Relaxed surfaces of MoS4B2 (R-3m)

Miller indices refer to the conventional cell with roughly a = 3.1 Å, c = 78.1 Å. A slab's termination, or an adsorbate's site, needn't be the most stable one. Unless it was free, the lattice is the bulk crystal's, which may come from another functional.

A (0001) slab (4 B, 2 Mo and 8 S atoms), relaxed in r2SCAN+rVV10:
14
Lattice="3.1066 0 0 -1.5533 2.6904 0 0 0 37.2123" pbc="T T F"
S 0 0 7.29
B 1.553 0.897 8.113
B 1.553 0.897 9.809
S 0 1.794 10.631
S 1.553 0.897 13.89
Mo 0 1.794 15.468
S 1.553 0.897 17.046
S 0 1.794 20.167
Mo 1.553 0.897 21.745
S 0 1.794 23.323
S 1.553 0.897 26.581
B 0 1.794 27.403
B 0 1.794 29.1
S 0 0 29.922

A (0001) slab (4 B, 2 Mo and 8 S atoms), relaxed in r2SCAN+rVV10:
14
Lattice="3.1066 0 0 -1.5533 2.6904 0 0 0 37.5145" pbc="T T F"
S 0 0 7.29
Mo 0 1.794 8.868
S 0 0 10.446
S 0 1.794 13.704
B 0 0 14.527
B 0 0 16.223
S 1.553 0.897 17.046
S 0 0 20.469
B 1.553 0.897 21.291
B 1.553 0.897 22.988
S 0 1.794 23.81
S 1.553 0.897 27.068
Mo 0 1.794 28.647
S 1.553 0.897 30.224
